Relaxed crystal structures

K2LiVO4 (C2221), relaxed in r2SCAN:
{"group": "C222_1", "cell": {"a": 7.892, "b": 7.875, "c": 7.97}, "sites": [["V", "4a", 0.3011, 0, 0], ["Li", "4b", 0, 0.2073, 0.25], ["K", "4a", 0.7364, 0, 0], ["K", "4b", 0, 0.7813, 0.25], ["O", "8c", 0.1823, 0.056, 0.1716], ["O", "8c", 0.4289, 0.1679, 0.948]]}

KBaVO4 (P-3m1), relaxed in r2SCAN:
{"group": "P-3m1", "cell": {"a": 5.965, "c": 8.116}, "sites": [["Ba", "1a", 0, 0, 0], ["Ba", "1b", 0, 0, 0.5], ["K", "2d", "1/3", "2/3", 0.8096], ["V", "2d", "1/3", "2/3", 0.2996], ["O", "2d", "1/3", "2/3", 0.5055], ["O", "6i", 0.1762, 0.8238, 0.228]]}

K2NaVO4 (C2/m), relaxed in r2SCAN:
{"group": "C2/m", "cell": {"a": 7.732, "b": 8.616, "c": 7.712, "beta": 95.01}, "sites": [["V", "4i", 0.2549, 0, 0.2624], ["Na", "4g", 0, 0.191, 0], ["K", "4h", 0, 0.2222, 0.5], ["K", "4i", 0.6885, 0, 0.1785], ["O", "4i", 0.035, 0, 0.2087], ["O", "4i", 0.288, 0, 0.4838], ["O", "8j", 0.3437, 0.1621, 0.1757]]}
